Relaxed structures: P4/nmm BiOI(001) on I41/a BaWO4(001)

2 cells of BiOI(001) on 1 of BaWO4(001), with [1-10] along [100]; the film is strained by −0.7% and −0.7% in the plane and +1.9% along its normal. The learned potential PET-MAD placed the film on the substrate, for up to three pairs of terminations. DFT then relaxed up to 6 Å on each side of the interface, with the rest of the substrate held and the rest of the film rigid, and the same atoms of each slab alone.

The interface (6 Ba, 8 Bi, 8 I, 32 O and 6 W atoms), relaxed in r2SCAN+rVV10:
60
Lattice="5.609 0 0 0 5.609 0 0 0 50.4" pbc="T T F"
O 4.385 2.014 7.422
O 1.208 3.602 7.421
Ba 2.805 5.607 8.342
W 5.605 2.802 8.426
O 0.81 1.493 9.361
O 4.795 4.106 9.372
O 3.533 1.507 10.497
O 2.076 4.098 10.496
Ba 0.001 0 11.483
W 2.805 2.803 11.485
O 1.509 2.088 12.483
O 4.1 3.521 12.483
O 4.1 0.717 13.623
O 1.509 4.892 13.623
W 2.804 0 14.623
Ba 0 2.804 14.623
O 2.088 1.295 15.623
O 3.521 4.314 15.623
O 4.892 1.295 16.763
O 0.717 4.314 16.763
W 0 0 17.763
Ba 2.804 2.804 17.763
O 1.295 0.717 18.763
O 4.314 4.892 18.763
O 4.314 2.088 19.903
O 1.295 3.521 19.903
Ba 2.805 0 20.886
W 0 2.804 20.905
O 0.743 1.513 21.893
O 4.87 4.097 21.894
O 3.647 1.523 22.96
O 1.97 4.09 22.966
W 2.81 2.805 23.907
Ba 0.003 0.002 24.038
O 1.624 1.981 24.927
O 4 3.624 24.926
I 4.228 1.377 27.405
I 1.403 4.238 27.405
Bi 1.41 1.398 29.244
Bi 4.223 4.219 29.244
O 0.012 0.003 30.47
O 2.815 0.002 30.47
O 0.011 2.807 30.472
O 2.817 2.808 30.471
Bi 4.218 1.408 31.7
Bi 1.414 4.213 31.7
I 1.412 1.4 33.561
I 4.217 4.205 33.561
I 4.218 1.404 36.791
I 1.414 4.209 36.791
Bi 1.408 1.405 38.651
Bi 4.212 4.209 38.651
O 0.008 0 39.88
O 2.812 0 39.88
O 0.007 2.804 39.88
O 2.812 2.805 39.88
Bi 4.217 1.407 41.11
Bi 1.413 4.212 41.11
I 1.414 1.399 42.979
I 4.219 4.204 42.979

The strained slab of P4/nmm BiOI(001) alone (8 Bi, 8 I and 8 O atoms), relaxed in r2SCAN+rVV10:
24
Lattice="5.609 0 0 0 5.609 0 0 0 28.8" pbc="T T F"
I 4.223 1.401 6.596
I 1.418 4.206 6.596
Bi 1.414 1.408 8.467
Bi 4.219 4.213 8.467
O 0.012 0.002 9.694
O 2.816 0.001 9.697
O 0.011 2.806 9.697
O 2.817 2.807 9.694
Bi 4.218 1.409 10.925
Bi 1.414 4.213 10.925
I 1.412 1.401 12.787
I 4.217 4.205 12.787
I 4.218 1.405 16.017
I 1.414 4.21 16.017
Bi 1.408 1.406 17.876
Bi 4.212 4.21 17.876
O 0.008 0.001 19.106
O 2.812 0.001 19.105
O 0.007 2.805 19.105
O 2.812 2.805 19.106
Bi 4.217 1.408 20.335
Bi 1.413 4.213 20.335
I 1.414 1.4 22.204
I 4.219 4.205 22.204
